Relaxed point defects in Y2Ru2O7 (Fd-3m)

Each is one defect in a periodic cell, named by the atoms that it adds and removes. Nearby atoms may have rearranged, and its site needn't be the most stable one. Unless it was free, the lattice is the bulk crystal's, which may come from another functional.

One interstitial Se atom (O56Ru16SeY16, net moment 2 μB), relaxed in r2SCAN with the lattice free:
89
Lattice="0.0108 10.1926 0.0066 5.0809 -5.0843 10.1866 20.371 0.0347 20.367" pbc="T T T"
O 1.259 1.309 1.264
O 1.299 4.159 1.302
O 1.443 8.729 1.44
Ru 2.536 5.07 2.55
Y 2.587 0.124 2.586
O 3.831 1.693 3.836
O 3.815 5.994 3.814
O 3.809 8.935 3.821
Y 5.071 0.009 5.084
Ru 5.079 5.107 5.099
O 3.794 3.848 5.958
O 3.428 1.289 6.355
O 6.345 4.236 6.376
O 4.189 6.389 6.357
O 6.362 8.528 6.37
O 3.803 -1.263 6.772
Ru 5.074 -2.535 7.633
Y 5.039 2.56 7.557
Ru 7.632 5.107 7.638
O 6.348 6.367 8.506
O 5.966 -1.324 8.928
O 6.834 3.861 8.924
O 8.911 6.007 8.91
O 6.489 1.192 9.031
Y 7.628 -2.526 10.179
Y 10.163 0.018 10.174
Ru 7.747 2.585 10.165
Se 5.523 2.075 10.624
O 8.961 3.829 11.051
O 11.406 1.301 11.446
O 8.549 1.266 11.457
O 9.303 6.385 11.461
O 11.472 8.537 11.468
O 8.915 -1.261 11.864
Ru 10.18 -2.523 12.728
Y 10.144 2.553 12.733
Ru 12.725 5.113 12.733
Y 12.618 -0.014 12.768
O 11.451 6.392 13.584
O 11.022 -1.266 14.024
O 11.844 3.846 14.006
O 13.999 6.019 14.011
O 13.991 8.955 14.005
O 14.005 1.699 14.059
O 11.445 1.289 14.414
Y 15.256 0.035 15.277
Ru 12.708 2.58 15.272
Ru 15.277 5.121 15.28
Y 12.744 7.657 15.274
O 13.998 3.844 16.12
O 11.433 -3.795 16.49
O 16.531 1.316 16.541
O 16.549 8.548 16.548
O 13.598 1.313 16.561
O 16.534 4.256 16.552
O 14.388 6.402 16.553
O 13.989 -1.242 16.944
Y 12.757 5.081 17.721
Ru 15.27 -2.5 17.81
Y 15.261 2.568 17.822
Ru 17.819 5.127 17.828
O 16.547 6.416 18.689
O 14.052 -3.386 19.109
O 16.132 -1.219 19.074
O 19.081 1.695 19.085
O 13.991 3.857 19.08
O 16.949 3.854 19.096
O 19.06 5.974 19.069
O 19.065 8.981 19.061
O 16.526 1.323 19.499
Y 17.736 -2.511 20.329
Y 20.338 0.1 20.349
Ru 20.35 5.013 20.346
Ru 15.28 0.038 20.357
Ru 17.808 2.585 20.365
O 19.11 3.795 21.253
O 16.553 -0.836 21.628
O 18.7 1.288 21.628
O 19.231 6.299 21.786
O 19.092 -1.22 22.115
Y 20.352 2.597 22.911
Ru 20.346 -2.497 23.028
O 21.635 6.38 23.835
O 21.23 -1.24 24.225
O 22.033 3.854 24.201
O 21.641 1.307 24.606
Ru 22.896 2.603 25.469
Y 22.916 7.68 25.46
Y 22.902 -5.021 27.993
